Relaxed crystal structures

ZrV2O7 (R-3m), relaxed in r2SCAN+U:
{"group": "R-3m", "cell": {"a": 5.699, "c": 21.168}, "sites": [["Zr", "3a", 0, 0, 0], ["V", "6c", 0, 0, 0.4167], ["O", "3b", 0, 0, 0.5], ["O", "18h", 0.1723, 0.3446, 0.0568]]}

ThV2O7 (R-3m), relaxed in r2SCAN+U:
{"group": "R-3m", "cell": {"a": 6.044, "c": 21.803}, "sites": [["Th", "3a", 0, 0, 0], ["V", "6c", 0, 0, 0.419], ["O", "3b", 0, 0, 0.5], ["O", "18h", 0.1815, 0.363, 0.0596]]}

ZnV2O6 (C2), relaxed in r2SCAN+U:
{"group": "C2", "cell": {"a": 7.731, "b": 8.964, "c": 5.805, "beta": 100.02}, "sites": [["Zn", "2a", 0, 0.39, 0], ["V", "4c", 0.1113, 0.0665, 0.7811], ["O", "2a", 0, -0.0048, 0], ["O", "2b", 0, 0.0134, 0.5], ["O", "4c", 0.1066, 0.2496, 0.8109], ["O", "4c", 0.3168, 0.0056, 0.8252]]}

MnV2O6 (C2), relaxed in r2SCAN+U:
{"group": "C2", "cell": {"a": 7.959, "b": 9.213, "c": 5.811, "beta": 100.41}, "sites": [["Mn", "2a", 0, 0.39, 0], ["V", "4c", 0.1074, 0.0651, 0.7811], ["O", "2a", 0, -0.0046, 0], ["O", "2b", 0, 0.0105, 0.5], ["O", "4c", 0.1015, 0.2439, 0.8053], ["O", "4c", 0.3082, 0.0069, 0.8294]]}
